Relaxed crystal structures

Sc3AlB4 (Pmmm), relaxed in r2SCAN:
{"group": "Pmmm", "cell": {"a": 3.159, "b": 3.563, "c": 8.632}, "sites": [["Sc", "1a", 0, 0, 0], ["Sc", "2s", 0.5, 0, 0.3095], ["Al", "1g", 0, 0.5, 0.5], ["B", "2r", 0, 0.5, 0.2054], ["B", "2t", 0.5, 0.5, 0.1054]]}

Sc3AlB4 (P-6m2), relaxed in r2SCAN:
{"group": "P-6m2", "cell": {"a": 3.149, "c": 11.836}, "sites": [["Sc", "1a", 0, 0, 0], ["Sc", "2g", 0, 0, 0.2945], ["B", "2h", "1/3", "2/3", 0.1499], ["B", "2i", "2/3", "1/3", 0.1504], ["Al", "1d", "1/3", "2/3", 0.5]]}

Sc3AlB4 (Pmmm), relaxed in PBEsol:
{"group": "Pmmm", "cell": {"a": 3.144, "b": 3.526, "c": 8.576}, "sites": [["Sc", "1a", 0, 0, 0], ["Sc", "2s", 0.5, 0, 0.3087], ["Al", "1g", 0, 0.5, 0.5], ["B", "2r", 0, 0.5, 0.2057], ["B", "2t", 0.5, 0.5, 0.1057]]}

Sc5Al4 (P63/mcm), relaxed in PBEsol:
{"group": "P6_3/mcm", "cell": {"a": 8.362, "c": 5.911}, "sites": [["Sc", "4d", "1/3", "2/3", 0], ["Sc", "6g", 0.2948, 0, 0.25], ["Al", "2b", 0, 0, 0], ["Al", "6g", 0.6355, 0, 0.25]]}
